Relaxed structures from a DFT study of AlMe3 adsorbed on bare rutile TiO2(110)

They can include metastable forms and reference structures, such as a clean host or a free molecule. Learned potentials proposed many of the starting structures, and made any amorphous part.

A slab (AlC3H21O78Ti36), relaxed in r2SCAN+rVV10 with the first 54 atoms held:
139
Lattice="10.9719 0 0 3.3121 10.4601 0 0 0 31" pbc="T T F"
H 0.693 0.504 5
H 3.074 2.247 5
H 5.455 3.991 5
H 7.835 5.734 5
H 10.216 7.477 5
H 12.597 9.221 5
H 6.201 1.511 5.433
O 2.484 1.582 5.391
O 4.865 3.325 5.391
H 8.581 3.255 5.433
H 10.962 4.998 5.433
O 7.245 5.068 5.391
H 2.371 6.741 5.433
O 9.626 6.812 5.391
H 4.751 8.485 5.433
O 12.007 8.555 5.391
H 7.132 10.228 5.433
O 3.415 10.299 5.391
O 6.676 0.872 6.001
O 9.057 2.615 6.001
O 11.438 4.358 6.001
O 2.846 6.102 6.001
O 5.227 7.845 6.001
O 7.608 9.588 6.001
Ti 0 0 7.27
Ti 5.486 0 7.27
O 9.032 0.152 7.27
O 4.321 1.591 7.27
Ti 2.381 1.743 7.27
Ti 7.867 1.743 7.27
O 11.413 1.895 7.27
O 6.701 3.335 7.27
Ti 4.761 3.487 7.27
Ti 10.247 3.487 7.27
O 2.821 3.639 7.27
O 9.082 5.078 7.27
Ti 1.656 5.23 7.27
Ti 7.142 5.23 7.27
O 5.202 5.382 7.27
O 11.463 6.821 7.27
Ti 4.037 6.973 7.27
Ti 9.523 6.973 7.27
O 7.583 7.125 7.27
O 2.871 8.565 7.27
Ti 6.417 8.717 7.27
Ti 11.903 8.717 7.27
O 9.963 8.869 7.27
O 5.252 10.308 7.27
O 6.676 0.872 8.538
O 9.057 2.615 8.538
O 11.438 4.358 8.538
O 2.846 6.102 8.538
O 5.227 7.845 8.538
O 7.608 9.588 8.538
O 2.399 1.698 9.309
O 4.773 3.445 9.288
O 7.174 5.204 9.291
O 9.554 6.947 9.291
O 11.955 8.706 9.288
O 3.368 10.442 9.309
Ti 5.918 4.312 10.404
Ti 10.784 7.875 10.404
O 8.644 0.706 10.512
Ti 3.496 2.501 10.52
O 11.01 2.456 10.52
Ti 9.074 2.567 10.53
O 2.42 4.184 10.512
Ti 11.488 4.336 10.529
O 4.804 5.908 10.526
Ti 8.361 6.08 10.453
O 7.202 7.656 10.522
O 9.594 9.415 10.526
Ti 13.241 9.637 10.52
O 4.765 1.006 10.603
O 7.137 2.766 10.56
O 9.504 4.514 10.584
O 11.884 6.243 10.56
O 3.305 7.973 10.602
O 5.699 9.71 10.618
Ti 1.221 0.846 10.722
Ti 6.701 0.853 10.692
Ti 2.867 6.08 10.691
Ti 5.258 7.817 10.669
Ti 7.635 9.558 10.669
O 4.789 3.495 11.822
O 7.131 5.244 11.826
O 9.527 6.998 11.826
O 11.901 8.704 11.821
O 10.965 0.008 11.856
O 2.39 1.763 11.856
O 9.098 2.539 12.497
O 11.508 4.305 12.496
O 5.294 7.736 12.538
O 7.703 9.5 12.538
O 6.786 0.838 12.556
O 2.856 5.995 12.555
Ti 10.133 3.656 13.532
Ti 4.802 3.425 13.59
Ti 7.1 5.235 13.597
Ti 9.544 7.024 13.597
Ti 11.964 8.668 13.59
O 9.068 5.111 13.825
O 4.433 1.586 13.855
O 6.751 3.356 13.932
O 11.44 6.79 13.932
O 2.856 8.465 13.853
O 5.288 10.272 13.876
O 9.098 0.047 13.992
Ti 7.914 1.676 14.027
O 2.914 3.553 13.991
Ti 1.719 5.174 14.026
O 5.245 5.293 13.983
Ti 4.087 6.918 13.993
O 7.652 7.044 14.031
Ti 6.457 8.677 13.984
O 10.048 8.81 13.983
Ti 8.849 10.405 13.993
Ti 2.522 1.646 14.176
Ti 3.374 10.306 14.176
O 0.561 1.744 14.469
O 9.229 2.639 15.046
O 11.375 4.211 15.045
O 6.743 0.858 15.091
O 2.852 6.043 15.091
O 5.234 7.824 15.061
O 7.638 9.586 15.061
Al 10.832 2.702 15.885
C 2.888 1.71 16.246
C 3.204 9.97 16.244
H 3.968 1.734 16.401
H 13.786 8.963 16.397
H 10.181 0.216 16.725
H 2.496 0.815 16.73
H 2.456 2.6 16.712
H 4.186 10.028 16.717
C 10.918 2.588 17.81
H 0.561 1.77 18.184
H 9.913 2.46 18.221
H 11.322 3.518 18.22

A slab (AlC3H21O78Ti36), relaxed in r2SCAN+rVV10 with the first 54 atoms held:
139
Lattice="10.9719 0 0 3.3121 10.4601 0 0 0 31" pbc="T T F"
H 0.693 0.504 5
H 3.074 2.247 5
H 5.455 3.991 5
H 7.835 5.734 5
H 10.216 7.477 5
H 12.597 9.221 5
H 6.201 1.511 5.433
O 2.484 1.582 5.391
O 4.865 3.325 5.391
H 8.581 3.255 5.433
H 10.962 4.998 5.433
O 7.245 5.068 5.391
H 2.371 6.741 5.433
O 9.626 6.812 5.391
H 4.751 8.485 5.433
O 12.007 8.555 5.391
H 7.132 10.228 5.433
O 3.415 10.299 5.391
O 6.676 0.872 6.001
O 9.057 2.615 6.001
O 11.438 4.358 6.001
O 2.846 6.102 6.001
O 5.227 7.845 6.001
O 7.608 9.588 6.001
Ti 0 0 7.27
Ti 5.486 0 7.27
O 9.032 0.152 7.27
O 4.321 1.591 7.27
Ti 2.381 1.743 7.27
Ti 7.867 1.743 7.27
O 11.413 1.895 7.27
O 6.701 3.335 7.27
Ti 4.761 3.487 7.27
Ti 10.247 3.487 7.27
O 2.821 3.639 7.27
O 9.082 5.078 7.27
Ti 1.656 5.23 7.27
Ti 7.142 5.23 7.27
O 5.202 5.382 7.27
O 11.463 6.821 7.27
Ti 4.037 6.973 7.27
Ti 9.523 6.973 7.27
O 7.583 7.125 7.27
O 2.871 8.565 7.27
Ti 6.417 8.717 7.27
Ti 11.903 8.717 7.27
O 9.963 8.869 7.27
O 5.252 10.308 7.27
O 6.676 0.872 8.538
O 9.057 2.615 8.538
O 11.438 4.358 8.538
O 2.846 6.102 8.538
O 5.227 7.845 8.538
O 7.608 9.588 8.538
O 2.387 1.724 9.302
O 4.782 3.474 9.297
O 7.164 5.216 9.307
O 9.544 6.961 9.297
O 11.935 8.716 9.3
O 3.329 10.454 9.311
Ti 3.554 2.579 10.417
Ti 10.768 7.863 10.416
O 2.431 4.187 10.542
Ti 5.963 4.342 10.464
O 4.813 5.92 10.537
Ti 8.362 6.096 10.464
O 7.198 7.667 10.537
O 9.568 9.414 10.541
O 8.631 0.703 10.559
Ti 1.152 0.817 10.566
O 4.737 1.024 10.555
O 11.019 2.452 10.56
O 7.117 2.773 10.56
O 9.502 4.521 10.559
Ti 2.857 6.095 10.63
O 11.889 6.262 10.555
O 3.294 7.991 10.562
Ti 7.621 9.581 10.627
Ti 13.173 9.621 10.565
O 5.682 9.739 10.56
Ti 6.694 0.859 10.669
Ti 9.07 2.606 10.675
Ti 11.455 4.343 10.667
Ti 5.247 7.828 10.681
O 2.405 1.749 11.834
O 4.777 3.482 11.841
O 7.156 5.225 11.843
O 9.535 6.968 11.84
O 11.9 8.709 11.83
O 3.335 10.444 11.842
O 6.682 0.857 12.53
O 9.063 2.618 12.53
O 11.462 4.359 12.529
O 2.885 6.092 12.521
O 5.266 7.806 12.525
O 7.611 9.561 12.52
Ti 2.38 1.751 13.62
Ti 4.777 3.467 13.624
Ti 7.166 5.21 13.633
Ti 9.55 6.964 13.623
Ti 11.911 8.728 13.615
O 9.058 0.094 13.943
O 11.472 1.863 13.939
Ti 4.014 6.897 13.924
O 2.838 8.555 13.913
Ti 6.513 8.725 13.923
O 5.28 10.35 13.941
Ti 5.525 0.018 13.993
O 4.313 1.625 13.955
Ti 7.894 1.734 13.995
O 6.69 3.366 13.962
Ti 10.261 3.472 13.99
O 2.87 3.596 13.956
O 9.068 5.109 13.961
Ti 12.614 5.209 13.993
O 5.256 5.346 13.977
O 11.446 6.849 13.953
O 7.614 7.073 13.977
O 10.001 8.819 13.953
Ti 3.363 10.401 14.055
O 2.876 6.086 15.043
O 7.631 9.562 15.042
O 6.699 0.865 15.073
O 9.088 2.59 15.072
O 11.451 4.345 15.071
O 5.164 7.944 15.116
H 10.387 0.98 16.023
C 10.878 0.013 16.22
Al 4.653 8.669 16.694
H 13.415 9.878 16.707
H 0.669 0.316 16.951
H 3.171 0.001 17.163
H 2.42 7.421 17.163
C 3.367 7.588 17.679
C 6.098 9.563 17.652
H 6.958 8.902 17.79
H 3.773 6.596 17.9
H 3.147 8.065 18.64
H 5.751 9.85 18.65

A slab (AlC3H21O78Ti36), relaxed in r2SCAN+rVV10 with the first 54 atoms held:
139
Lattice="10.9719 0 0 3.3121 10.4601 0 0 0 31" pbc="T T F"
H 0.693 0.504 5
H 3.074 2.247 5
H 5.455 3.991 5
H 7.835 5.734 5
H 10.216 7.477 5
H 12.597 9.221 5
H 6.201 1.511 5.433
O 2.484 1.582 5.391
O 4.865 3.325 5.391
H 8.581 3.255 5.433
H 10.962 4.998 5.433
O 7.245 5.068 5.391
H 2.371 6.741 5.433
O 9.626 6.812 5.391
H 4.751 8.485 5.433
O 12.007 8.555 5.391
H 7.132 10.228 5.433
O 3.415 10.299 5.391
O 6.676 0.872 6.001
O 9.057 2.615 6.001
O 11.438 4.358 6.001
O 2.846 6.102 6.001
O 5.227 7.845 6.001
O 7.608 9.588 6.001
Ti 0 0 7.27
Ti 5.486 0 7.27
O 9.032 0.152 7.27
O 4.321 1.591 7.27
Ti 2.381 1.743 7.27
Ti 7.867 1.743 7.27
O 11.413 1.895 7.27
O 6.701 3.335 7.27
Ti 4.761 3.487 7.27
Ti 10.247 3.487 7.27
O 2.821 3.639 7.27
O 9.082 5.078 7.27
Ti 1.656 5.23 7.27
Ti 7.142 5.23 7.27
O 5.202 5.382 7.27
O 11.463 6.821 7.27
Ti 4.037 6.973 7.27
Ti 9.523 6.973 7.27
O 7.583 7.125 7.27
O 2.871 8.565 7.27
Ti 6.417 8.717 7.27
Ti 11.903 8.717 7.27
O 9.963 8.869 7.27
O 5.252 10.308 7.27
O 6.676 0.872 8.538
O 9.057 2.615 8.538
O 11.438 4.358 8.538
O 2.846 6.102 8.538
O 5.227 7.845 8.538
O 7.608 9.588 8.538
O 2.416 1.756 9.302
O 4.787 3.497 9.332
O 7.139 5.22 9.332
O 9.515 6.955 9.302
O 11.918 8.714 9.295
O 3.326 10.456 9.295
Ti 1.239 0.868 10.428
Ti 10.718 7.809 10.427
O 8.642 0.696 10.539
O 4.741 1.034 10.549
O 11.021 2.443 10.543
Ti 3.642 2.633 10.493
O 7.122 2.771 10.545
O 9.497 4.516 10.549
Ti 8.31 6.052 10.496
O 11.874 6.265 10.535
O 3.283 8.013 10.539
O 9.569 9.416 10.543
Ti 13.12 9.57 10.458
O 5.668 9.755 10.535
Ti 6.693 0.856 10.642
Ti 9.076 2.602 10.642
O 2.43 4.189 10.574
Ti 5.98 4.34 10.595
O 4.804 5.935 10.582
O 7.186 7.673 10.573
Ti 11.453 4.344 10.671
Ti 2.863 6.09 10.674
Ti 5.243 7.833 10.674
Ti 7.626 9.577 10.67
O 2.381 1.722 11.825
O 9.556 6.976 11.824
O 11.916 8.711 11.833
O 3.326 10.456 11.833
O 4.798 3.461 11.904
O 7.167 5.2 11.903
O 6.693 0.881 12.505
O 9.054 2.608 12.505
O 11.425 4.374 12.517
O 2.824 6.137 12.519
O 5.211 7.883 12.518
O 7.606 9.614 12.517
Ti 0.013 0.003 13.617
Ti 2.369 1.743 13.603
Ti 9.541 6.99 13.603
Ti 11.909 8.712 13.616
Ti 4.689 3.513 13.803
Ti 7.145 5.326 13.809
O 4.26 1.623 13.929
Ti 7.92 1.681 13.903
O 11.427 1.856 13.938
O 2.793 3.603 13.867
O 9.081 5.153 13.927
O 5.22 5.365 13.869
O 7.639 7.153 13.868
O 10.008 8.851 13.938
Ti 5.485 0.014 13.989
O 9.071 0.11 13.956
Ti 10.243 3.501 13.99
Ti 12.604 5.258 13.986
O 11.443 6.878 13.967
Ti 4.029 6.995 13.986
O 2.845 8.612 13.973
Ti 6.408 8.76 13.985
O 5.215 10.353 13.967
O 6.693 3.364 14.143
O 6.676 0.909 15.032
O 9.032 2.632 15.033
O 11.436 4.363 15.061
O 2.862 6.08 15.054
O 5.252 7.834 15.053
O 7.614 9.6 15.061
H 3.76 4.097 15.915
H 6.794 6.398 15.928
Al 6.617 3.482 16.04
C 7.194 5.433 16.247
C 4.59 3.477 16.262
H 4.215 2.479 16.494
H 8.261 5.537 16.457
H 4.791 3.955 17.233
H 6.711 5.337 17.231
H 7.287 1.456 17.491
C 7.383 2.539 17.565
H 8.442 2.774 17.685
H 6.87 2.853 18.482

A slab (AlC3H21O78Ti36), relaxed in r2SCAN+rVV10 with the first 54 atoms held:
139
Lattice="10.9719 0 0 3.3121 10.4601 0 0 0 31" pbc="T T F"
H 0.693 0.504 5
H 3.074 2.247 5
H 5.455 3.991 5
H 7.835 5.734 5
H 10.216 7.477 5
H 12.597 9.221 5
H 6.201 1.511 5.433
O 2.484 1.582 5.391
O 4.865 3.325 5.391
H 8.581 3.255 5.433
H 10.962 4.998 5.433
O 7.245 5.068 5.391
H 2.371 6.741 5.433
O 9.626 6.812 5.391
H 4.751 8.485 5.433
O 12.007 8.555 5.391
H 7.132 10.228 5.433
O 3.415 10.299 5.391
O 6.676 0.872 6.001
O 9.057 2.615 6.001
O 11.438 4.358 6.001
O 2.846 6.102 6.001
O 5.227 7.845 6.001
O 7.608 9.588 6.001
Ti 0 0 7.27
Ti 5.486 0 7.27
O 9.032 0.152 7.27
O 4.321 1.591 7.27
Ti 2.381 1.743 7.27
Ti 7.867 1.743 7.27
O 11.413 1.895 7.27
O 6.701 3.335 7.27
Ti 4.761 3.487 7.27
Ti 10.247 3.487 7.27
O 2.821 3.639 7.27
O 9.082 5.078 7.27
Ti 1.656 5.23 7.27
Ti 7.142 5.23 7.27
O 5.202 5.382 7.27
O 11.463 6.821 7.27
Ti 4.037 6.973 7.27
Ti 9.523 6.973 7.27
O 7.583 7.125 7.27
O 2.871 8.565 7.27
Ti 6.417 8.717 7.27
Ti 11.903 8.717 7.27
O 9.963 8.869 7.27
O 5.252 10.308 7.27
O 6.676 0.872 8.538
O 9.057 2.615 8.538
O 11.438 4.358 8.538
O 2.846 6.102 8.538
O 5.227 7.845 8.538
O 7.608 9.588 8.538
O 2.419 1.709 9.315
O 4.787 3.455 9.311
O 7.176 5.207 9.312
O 9.548 6.944 9.312
O 11.939 8.693 9.312
O 3.347 10.424 9.316
O 8.65 0.69 10.529
Ti 1.212 0.858 10.47
O 11.026 2.433 10.518
Ti 3.601 2.595 10.474
Ti 9.062 2.582 10.523
O 2.433 4.172 10.529
Ti 11.476 4.349 10.522
Ti 5.969 4.353 10.465
Ti 8.348 6.096 10.484
Ti 10.728 7.838 10.465
Ti 13.118 9.565 10.474
O 4.756 1.019 10.603
O 7.14 2.764 10.565
O 9.511 4.503 10.607
O 4.802 5.912 10.557
O 11.884 6.238 10.565
O 7.194 7.665 10.557
O 3.295 7.984 10.603
O 9.588 9.417 10.557
O 5.682 9.731 10.6
Ti 6.697 0.854 10.699
Ti 2.866 6.083 10.699
Ti 5.246 7.827 10.672
Ti 7.628 9.571 10.671
O 0.011 0.015 11.874
O 2.375 1.746 11.873
O 4.783 3.466 11.865
O 7.127 5.226 11.855
O 9.541 6.996 11.855
O 11.928 8.699 11.865
O 9.086 2.524 12.51
O 11.525 4.31 12.51
O 6.76 0.856 12.585
O 2.845 6.025 12.585
O 5.251 7.778 12.561
O 7.675 9.553 12.56
Ti 10.134 3.652 13.507
Ti 7.105 5.229 13.645
Ti 9.538 7.024 13.646
Ti 2.468 1.684 13.653
Ti 4.811 3.436 13.651
Ti 11.95 8.659 13.652
Ti 3.354 10.367 13.653
O 9.066 5.106 13.825
O 5.278 10.284 13.927
O 9.113 0.073 14.03
O 4.339 1.574 13.98
Ti 7.901 1.674 14.047
O 6.74 3.347 13.983
O 2.881 3.545 14.03
Ti 1.72 5.186 14.046
O 5.229 5.298 14.001
O 11.449 6.796 13.98
Ti 4.087 6.937 14.027
O 7.639 7.066 13.97
O 2.894 8.549 13.98
Ti 6.451 8.684 14.003
O 10.047 8.826 14.004
Ti 8.828 10.411 14.027
O 11.519 1.763 14.251
O 6.731 0.86 15.119
O 9.248 2.627 15.066
O 11.374 4.191 15.065
O 2.851 6.054 15.118
O 5.266 7.798 15.097
O 7.649 9.549 15.097
Al 10.898 2.613 15.766
H 9.69 6.223 15.999
H 7.015 5.86 16.073
H 8.069 4.5 16.566
H 8.671 7.518 16.698
C 7.78 5.53 16.787
C 8.976 6.474 16.794
C 11.391 1.94 17.503
H 11.091 0.896 17.633
H 1.5 1.987 17.663
H 9.552 6.379 17.716
H 7.269 5.532 17.751
H 10.923 2.51 18.308

A slab (AlC3H21O78Ti36, net moment 2 μB), relaxed in r2SCAN+rVV10 with the first 54 atoms held:
139
Lattice="10.9719 0 0 3.3121 10.4601 0 0 0 31" pbc="T T F"
H 0.693 0.504 5
H 3.074 2.247 5
H 5.455 3.991 5
H 7.835 5.734 5
H 10.216 7.477 5
H 12.597 9.221 5
H 6.201 1.511 5.433
O 2.484 1.582 5.391
O 4.865 3.325 5.391
H 8.581 3.255 5.433
H 10.962 4.998 5.433
O 7.245 5.068 5.391
H 2.371 6.741 5.433
O 9.626 6.812 5.391
H 4.751 8.485 5.433
O 12.007 8.555 5.391
H 7.132 10.228 5.433
O 3.415 10.299 5.391
O 6.676 0.872 6.001
O 9.057 2.615 6.001
O 11.438 4.358 6.001
O 2.846 6.102 6.001
O 5.227 7.845 6.001
O 7.608 9.588 6.001
Ti 0 0 7.27
Ti 5.486 0 7.27
O 9.032 0.152 7.27
O 4.321 1.591 7.27
Ti 2.381 1.743 7.27
Ti 7.867 1.743 7.27
O 11.413 1.895 7.27
O 6.701 3.335 7.27
Ti 4.761 3.487 7.27
Ti 10.247 3.487 7.27
O 2.821 3.639 7.27
O 9.082 5.078 7.27
Ti 1.656 5.23 7.27
Ti 7.142 5.23 7.27
O 5.202 5.382 7.27
O 11.463 6.821 7.27
Ti 4.037 6.973 7.27
Ti 9.523 6.973 7.27
O 7.583 7.125 7.27
O 2.871 8.565 7.27
Ti 6.417 8.717 7.27
Ti 11.903 8.717 7.27
O 9.963 8.869 7.27
O 5.252 10.308 7.27
O 6.676 0.872 8.538
O 9.057 2.615 8.538
O 11.438 4.358 8.538
O 2.846 6.102 8.538
O 5.227 7.845 8.538
O 7.608 9.588 8.538
O 2.421 1.719 9.315
O 4.776 3.458 9.307
O 7.176 5.218 9.306
O 9.538 6.943 9.31
O 11.94 8.705 9.311
O 3.34 10.426 9.316
Ti 10.721 7.833 10.447
O 8.649 0.694 10.537
Ti 1.22 0.866 10.463
O 11.024 2.436 10.507
Ti 3.616 2.596 10.488
Ti 9.059 2.584 10.527
O 2.428 4.176 10.536
Ti 11.476 4.348 10.524
Ti 5.967 4.356 10.467
O 4.798 5.917 10.545
Ti 8.334 6.086 10.498
O 9.588 9.419 10.547
Ti 13.124 9.563 10.48
O 4.754 1.023 10.602
O 7.138 2.764 10.555
O 9.508 4.506 10.602
O 11.882 6.243 10.56
O 7.191 7.668 10.561
O 3.291 7.989 10.606
O 5.678 9.735 10.599
Ti 6.701 0.852 10.699
Ti 2.865 6.079 10.702
Ti 5.245 7.829 10.679
Ti 7.628 9.569 10.676
O 4.789 3.479 11.849
O 7.119 5.221 11.841
O 9.54 7.006 11.84
O 0.01 0.024 11.871
O 2.368 1.748 11.864
O 11.924 8.697 11.861
O 9.085 2.537 12.504
O 11.508 4.314 12.502
O 7.681 9.555 12.549
O 6.758 0.86 12.578
O 2.847 6.024 12.58
O 5.249 7.767 12.556
Ti 10.116 3.676 13.519
Ti 9.511 7.042 13.632
Ti 11.948 8.648 13.647
Ti 2.478 1.69 13.652
Ti 4.841 3.462 13.659
Ti 7.078 5.193 13.663
Ti 3.366 10.364 13.652
O 9.074 5.132 13.827
O 5.282 10.275 13.894
O 9.12 0.067 14.021
O 4.326 1.566 13.982
Ti 7.903 1.669 14.046
O 6.759 3.322 14.021
O 2.853 3.537 14.024
Ti 1.722 5.173 14.043
O 11.442 6.807 13.97
Ti 4.09 6.925 14.036
O 7.648 7.086 13.966
O 2.89 8.553 13.97
Ti 6.456 8.672 14.006
O 10.052 8.832 13.993
Ti 8.818 10.427 14.027
O 5.205 5.312 14.073
O 0.562 1.736 14.281
O 6.737 0.846 15.117
O 9.255 2.625 15.059
O 11.367 4.188 15.058
O 2.827 6.065 15.116
O 5.258 7.816 15.099
O 7.648 9.553 15.094
Al 10.9 2.61 15.77
H 6.953 5.901 16.049
H 9.624 6.237 16.039
H 7.98 4.474 16.422
C 7.699 5.483 16.736
C 8.909 6.401 16.856
H 8.62 7.453 16.87
C 11.371 1.979 17.528
H 11.043 0.949 17.691
H 1.48 2.004 17.691
H 7.174 5.393 17.688
H 9.476 6.194 17.765
H 10.914 2.588 18.312

A slab (H12O78Ti36), relaxed in r2SCAN+rVV10 with the first 54 atoms held:
126
Lattice="10.9719 0 0 3.3121 10.4601 0 0 0 27" pbc="T T F"
H 0.693 0.504 5
H 3.074 2.247 5
H 5.455 3.991 5
H 7.835 5.734 5
H 10.216 7.477 5
H 12.597 9.221 5
H 6.201 1.511 5.433
O 2.484 1.582 5.391
O 4.865 3.325 5.391
H 8.581 3.255 5.433
H 10.962 4.998 5.433
O 7.245 5.068 5.391
H 2.371 6.741 5.433
O 9.626 6.812 5.391
H 4.751 8.485 5.433
O 12.007 8.555 5.391
H 7.132 10.228 5.433
O 3.415 10.299 5.391
O 6.676 0.872 6.001
O 9.057 2.615 6.001
O 11.438 4.358 6.001
O 2.846 6.102 6.001
O 5.227 7.845 6.001
O 7.608 9.588 6.001
Ti 0 0 7.27
Ti 5.486 0 7.27
O 9.032 0.152 7.27
O 4.321 1.591 7.27
Ti 2.381 1.743 7.27
Ti 7.867 1.743 7.27
O 11.413 1.895 7.27
O 6.701 3.335 7.27
Ti 4.761 3.487 7.27
Ti 10.247 3.487 7.27
O 2.821 3.639 7.27
O 9.082 5.078 7.27
Ti 1.656 5.23 7.27
Ti 7.142 5.23 7.27
O 5.202 5.382 7.27
O 11.463 6.821 7.27
Ti 4.037 6.973 7.27
Ti 9.523 6.973 7.27
O 7.583 7.125 7.27
O 2.871 8.565 7.27
Ti 6.417 8.717 7.27
Ti 11.903 8.717 7.27
O 9.963 8.869 7.27
O 5.252 10.308 7.27
O 6.676 0.872 8.538
O 9.057 2.615 8.538
O 11.438 4.358 8.538
O 2.846 6.102 8.538
O 5.227 7.845 8.538
O 7.608 9.588 8.538
O 2.399 1.734 9.309
O 4.779 3.478 9.309
O 7.16 5.221 9.309
O 9.541 6.964 9.309
O 11.921 8.708 9.309
O 3.33 10.451 9.309
Ti 1.207 0.866 10.469
Ti 3.585 2.613 10.469
Ti 5.969 4.353 10.469
Ti 8.346 6.1 10.47
Ti 10.729 7.84 10.469
Ti 13.108 9.586 10.469
O 8.642 0.695 10.553
O 4.737 1.034 10.565
O 11.022 2.439 10.554
O 7.117 2.777 10.565
O 2.432 4.181 10.553
O 9.498 4.52 10.565
O 4.812 5.926 10.553
O 11.879 6.264 10.565
O 7.193 7.668 10.553
O 3.288 8.007 10.566
O 9.573 9.412 10.553
O 5.668 9.751 10.565
Ti 6.687 0.866 10.689
Ti 9.07 2.609 10.689
Ti 11.448 4.352 10.688
Ti 2.859 6.096 10.688
Ti 5.238 7.838 10.689
Ti 7.621 9.583 10.689
O 2.393 1.74 11.847
O 4.774 3.483 11.847
O 7.155 5.226 11.847
O 9.535 6.969 11.847
O 11.915 8.713 11.847
O 3.324 10.456 11.847
O 6.692 0.861 12.53
O 9.071 2.604 12.53
O 11.453 4.348 12.53
O 2.862 6.09 12.53
O 5.242 7.835 12.53
O 7.623 9.578 12.53
Ti 2.396 1.736 13.642
Ti 4.774 3.482 13.642
Ti 7.156 5.223 13.642
Ti 9.538 6.964 13.642
Ti 11.915 8.713 13.642
Ti 3.326 10.452 13.642
O 9.076 0.104 13.967
O 4.306 1.624 13.96
Ti 7.88 1.737 14.018
O 11.457 1.847 13.966
O 6.685 3.368 13.961
Ti 10.263 3.477 14.018
O 2.865 3.59 13.967
O 9.066 5.111 13.961
Ti 1.67 5.224 14.017
O 5.246 5.334 13.966
O 11.447 6.855 13.961
Ti 4.051 6.966 14.018
O 7.627 7.077 13.965
O 2.856 8.597 13.96
Ti 6.433 8.709 14.018
O 10.007 8.82 13.966
O 5.237 10.341 13.961
Ti 8.813 10.453 14.018
O 6.689 0.865 15.079
O 9.07 2.609 15.079
O 11.451 4.352 15.078
O 2.859 6.095 15.079
O 5.24 7.839 15.079
O 7.62 9.583 15.079
